Relaxed surfaces of VCl3O6H12 (R-3c)

Miller indices refer to the conventional cell with roughly a = 11.9 Å, c = 11.8 Å. A slab's termination, or an adsorbate's site, needn't be the most stable one. Unless it was free, the lattice is the bulk crystal's, which may come from another functional.

A (01-12) slab (18 Cl, 72 H, 36 O and 6 V atoms, net moment 12 μB), relaxed in r2SCAN+rVV10:
132
Lattice="7.9627 0 0 0 12.1936 0 0 0 29.3626" pbc="T T F"
H 3.215 0.024 7.171
Cl 1.838 3.261 7.574
H 2.916 1.499 7.671
O 3.267 0.604 7.939
H 0.432 4.835 7.991
H 0.677 6.366 7.98
O 7.93 5.703 8.111
H 4.833 4.549 8.279
Cl 2.543 7.694 8.573
Cl 6.575 10.313 8.594
H 6.043 8.466 8.701
H 1.064 1.908 8.751
H 4.709 7.544 8.767
O 5.696 7.52 8.817
H 1.98 9.67 8.783
H 0.598 10.499 8.842
O 1.59 10.575 8.912
O 5.104 4.797 9.171
O 0.919 1.087 9.313
H 4.947 10.929 9.564
H 4.279 4.785 9.723
V 6.671 6.054 9.702
V 2.492 12.16 9.74
H 0.054 1.155 9.79
H 1.025 7.406 9.859
O 4.093 11.027 10.074
O 0.153 7.275 10.323
O 3.398 1.537 10.568
H 4.385 1.619 10.588
O 7.546 4.513 10.595
H 0.57 4.444 10.695
H 4.039 10.271 10.713
Cl 6.384 1.748 10.827
H 3.015 2.431 10.753
H 7.129 3.627 10.753
Cl 2.598 4.429 10.942
H 0.004 8.036 10.942
O 5.628 6.397 11.369
O 1.761 11.68 11.524
H 5.162 7.236 11.613
H 1.227 10.876 11.75
H 5.49 5.726 12.09
Cl 3.956 8.813 12.139
H 1.568 0.193 12.192
H 6.226 0.322 12.237
H 2.314 5.869 12.28
Cl 7.848 9.485 12.299
H 2.608 7.388 12.726
H 6.557 10.995 12.684
O 2.097 6.571 12.949
O 6.056 11.816 12.918
Cl 1.293 1.659 13.543
Cl 5.347 4.408 13.591
H 7.684 8.008 13.629
H 3.763 10.262 13.557
H 4.68 2.469 13.725
H 0.763 3.627 13.666
H 3.294 1.647 13.827
H 7.339 4.439 13.781
O 0.364 4.517 13.829
O 4.28 1.583 13.903
O 7.609 7.214 14.217
O 3.678 11.016 14.193
H 3.673 4.924 14.647
V 5.215 0 14.681
H 7.604 1.26 14.672
V 1.234 6.097 14.681
H 6.757 7.27 14.715
H 2.827 10.933 14.691
O 2.821 4.98 15.146
O 6.753 1.177 15.17
O 2.104 7.677 15.534
H 7.137 10.547 15.535
O 6.151 10.611 15.46
H 3.092 7.755 15.582
H 5.751 9.725 15.638
H 2.747 4.185 15.734
H 1.705 8.567 15.697
H 6.668 1.932 15.806
Cl 5.084 7.786 15.771
Cl 1.175 10.534 15.82
O 4.375 0.378 16.445
O 0.371 5.623 16.413
H 7.823 4.806 16.636
H 3.874 1.198 16.679
Cl 2.583 2.709 17.063
H 0.154 6.325 17.083
H 4.205 11.872 17.125
Cl 6.475 3.38 17.224
H 0.9 12 17.171
H 4.941 6.468 17.273
H 1.241 1.317 17.613
H 5.269 4.957 17.75
O 0.707 0.514 17.838
O 4.803 5.797 17.993
H 2.465 4.157 18.421
Cl 7.832 7.764 18.42
Cl 4.047 10.446 18.535
H 6.392 1.922 18.65
H 3.302 8.567 18.61
H 7.416 9.763 18.61
H 1.898 7.75 18.668
O 2.885 7.68 18.768
H 6.045 10.574 18.775
O 7.033 10.656 18.794
O 2.315 4.919 19.04
O 6.338 1.167 19.289
H 1.443 4.788 19.503
V 7.939 0.034 19.622
H 6.152 7.409 19.64
H 2.414 11.039 19.573
V 3.76 6.139 19.66
H 5.484 1.265 19.798
O 1.55 11.107 20.049
O 5.327 7.397 20.192
O 0.878 1.619 20.451
H 1.87 1.695 20.521
O 4.735 4.673 20.546
H 0.488 2.524 20.58
H 5.722 4.65 20.596
H 1.404 10.286 20.612
H 4.388 3.728 20.661
Cl 3.856 1.881 20.769
Cl 7.888 4.5 20.79
H 5.598 7.645 21.084
O 2.501 6.491 21.252
H 1.791 5.827 21.383
H 2.036 7.358 21.372
O 7.164 11.59 21.424
H 7.514 10.695 21.692
Cl 0.63 8.932 21.789
H 7.216 12.17 22.192

A (21-34) slab (30 Cl, 120 H, 60 O and 10 V atoms, net moment 20 μB), relaxed in r2SCAN+rVV10 with the first 104 atoms held:
220
Lattice="7.9627 0 0 2.7473 26.3083 0 0 0 28.4159" pbc="T T F"
H 3.32 9.458 11.731
O 4.307 9.369 11.755
H 5.54 13.94 11.783
H 5.724 4.947 11.908
V 5.215 7.602 11.921
H 4.706 10.256 11.934
H 2.283 13.911 11.854
H 5.223 15.514 11.93
O 4.164 19.509 11.928
V 2.608 20.756 11.921
O 9.014 22.003 11.914
H 7.955 25.998 11.912
H 0.185 1.292 11.988
H 4.891 1.263 12.059
H 7.111 5.745 12.111
O 6.124 5.834 12.087
H 4.085 18.563 12.214
Cl 1.143 5.623 12.307
O 4.699 0.363 12.427
H 7.625 8.744 12.361
H 8.688 11.337 12.371
H 8.161 21.883 12.4
H 5.112 25.035 12.473
Cl 5.306 12.1 12.555
O 2.092 14.302 12.745
O 6.772 8.493 12.793
H 7.302 12.051 12.78
H 2.6 15.144 12.843
O 8.288 12.098 12.86
Cl 3.912 16.698 12.941
Cl 7.893 17.31 13.188
H 9.204 18.865 13.286
O 3.516 21.91 13.269
H 4.503 21.957 13.349
O 5.033 25.516 13.336
O 9.713 19.707 13.384
Cl 6.498 21.909 13.574
O 4.358 7.337 13.702
H 6.692 8.974 13.656
H 3.643 12.126 13.729
Cl 7.914 2.078 13.822
H 3.117 22.672 13.757
H 4.18 25.264 13.768
H 7.72 15.446 13.915
O 2.933 1.866 14.042
H 1.947 1.956 14.018
H 0.91 6.409 14.141
H 4.166 6.437 14.07
V 3.842 0.099 14.208
H 3.333 2.753 14.221
H 3.849 8.011 14.217
O 2.79 12.006 14.215
V 9.197 13.253 14.208
O 7.641 14.5 14.201
H 6.582 18.495 14.199
H 7.098 23.753 14.195
H 6.265 20.069 14.346
H 9.521 20.098 14.275
O 7.497 24.64 14.374
H 8.484 24.551 14.398
H 2.711 11.061 14.501
H 6.251 1.242 14.648
Cl 10.48 24.429 14.594
H 7.314 3.834 14.658
H 6.787 14.38 14.687
O 6.073 19.169 14.714
Cl 3.933 4.597 14.842
H 3.738 17.533 14.76
O 0.718 6.799 15.032
O 5.398 0.99 15.08
H 5.928 4.549 15.067
O 6.915 4.596 15.147
H 1.227 7.642 15.13
Cl 2.538 9.196 15.228
Cl 6.519 9.808 15.475
H 7.831 11.362 15.573
O 2.142 14.408 15.556
H 3.129 14.455 15.636
O 3.659 18.014 15.623
O 8.339 12.205 15.671
H 5.319 1.471 15.943
Cl 5.125 14.406 15.861
H 2.27 4.623 16.016
H 1.743 15.17 16.044
O 5.732 26.143 15.989
H 2.806 17.762 16.055
Cl 9.287 20.883 16.109
H 6.346 7.943 16.202
O 4.307 20.672 16.329
H 3.32 20.761 16.305
H 5.54 25.243 16.357
H 10.246 25.214 16.428
H 2.476 0.509 16.504
O 1.417 4.504 16.502
V 7.823 5.751 16.495
O 6.267 6.998 16.488
H 5.208 10.993 16.486
H 5.724 16.25 16.482
V 5.215 18.905 16.495
H 4.706 21.559 16.508
H 4.891 12.567 16.633
H 8.148 12.595 16.562
H 7.111 17.048 16.685
O 6.124 17.137 16.661
H 1.799 2.575 7.192
H 8.562 15.82 8.025
O 1.805 2.868 8.109
H 1.405 3.814 8.158
O 8.164 14.949 8.194
H 8.938 14.402 8.474
Cl 8.274 5.303 8.619
H 5.564 12.784 8.719
O 3.411 26.286 8.654
O 5.358 13.752 8.797
H 10.46 25.998 8.842
H 3.95 25.547 9.03
H 7.563 3.65 9.126
Cl 6.228 10.799 9.14
H 4.41 13.78 9.098
O 5.718 16.607 9.192
H 4.733 16.676 9.178
Cl 2.582 17.197 9.182
O 7.437 2.662 9.375
H 6.047 17.506 9.448
O 3.027 0.874 9.738
V 1.209 1.729 9.669
H 6.735 7.404 9.684
V 6.727 14.91 9.71
H 6.198 8.92 9.806
Cl 2.529 13.51 9.818
H 6.636 2.61 9.946
H 7.182 12.282 9.95
H 4.372 21.172 10.01
H 3.792 1.387 10.066
H 3.404 7.013 10.083
O 6.075 7.966 10.116
H 2.016 18.84 10.097
Cl 6.479 19.519 10.107
H 5.82 26.234 10.051
H 8.569 13.099 10.156
O 7.583 13.174 10.208
H 8.995 16.322 10.198
O 3.675 21.704 10.432
H 8.619 19.618 10.509
H 4.056 22.608 10.528
Cl 5.151 24.404 10.501
O 8.109 16.064 10.569
O 9.603 19.625 10.608
Cl 9.181 24.945 10.696
O 1.913 3.132 10.915
H 2.883 3.258 11.005
O 3.628 6.697 10.967
Cl 4.971 3.003 11.088
H 10.546 26.273 11.114
O 0.422 0.781 11.178
H 1.482 3.935 11.32
H 2.769 6.52 11.429
O 5.741 14.839 11.42
H 7.973 16.545 11.427
H 4.998 19.562 11.368
H 9.029 22.905 11.525
Cl 1.331 9.536 11.585
Cl 9.1 16.971 16.831
H 1.402 3.601 16.891
H 5.433 6.944 17.048
H 2.458 9.961 16.989
O 4.689 11.667 16.996
H 7.662 19.986 16.987
H 8.949 22.571 17.096
O 10.009 25.725 17.238
H 7.848 0.234 17.302
Cl 5.46 23.503 17.327
O 6.803 19.809 17.449
H 7.548 23.249 17.411
O 8.518 23.374 17.5
Cl 1.25 1.561 17.72
O 0.828 6.881 17.808
O 2.322 10.443 17.847
Cl 5.28 2.102 17.915
H 6.375 3.898 17.888
H 1.812 6.889 17.906
O 6.756 4.802 17.983
H 1.436 10.184 18.217
O 2.848 13.332 18.208
Cl 3.952 6.988 18.309
H 8.415 7.666 18.319
H 1.862 13.407 18.26
O 4.356 18.54 18.299
H 7.027 19.493 18.333
H 4.61 0.272 18.365
H 6.059 5.335 18.406
H 6.639 25.119 18.35
H 3.248 14.224 18.466
H 3.794 23.896 18.47
Cl 7.901 12.997 18.598
H 4.233 17.587 18.61
V 3.704 11.597 18.706
H 3.696 19.102 18.732
V 9.222 24.777 18.747
O 7.404 25.632 18.678
H 4.384 9.001 18.968
O 2.994 23.845 19.04
Cl 7.849 9.309 19.233
H 5.698 9.83 19.238
O 4.713 9.899 19.224
H 6.021 12.726 19.318
Cl 4.203 15.707 19.275
H 2.868 22.856 19.29
H 6.481 0.959 19.386
H 7.933 0.508 19.574
O 5.073 12.754 19.618
H 4.867 13.722 19.697
O 7.02 0.221 19.762
Cl 10.12 21.203 19.797
H 1.493 12.104 19.942
O 2.267 11.557 20.222
H 9.026 22.693 20.257
O 8.626 23.639 20.307
H 1.869 10.686 20.391
H 8.632 23.932 21.224
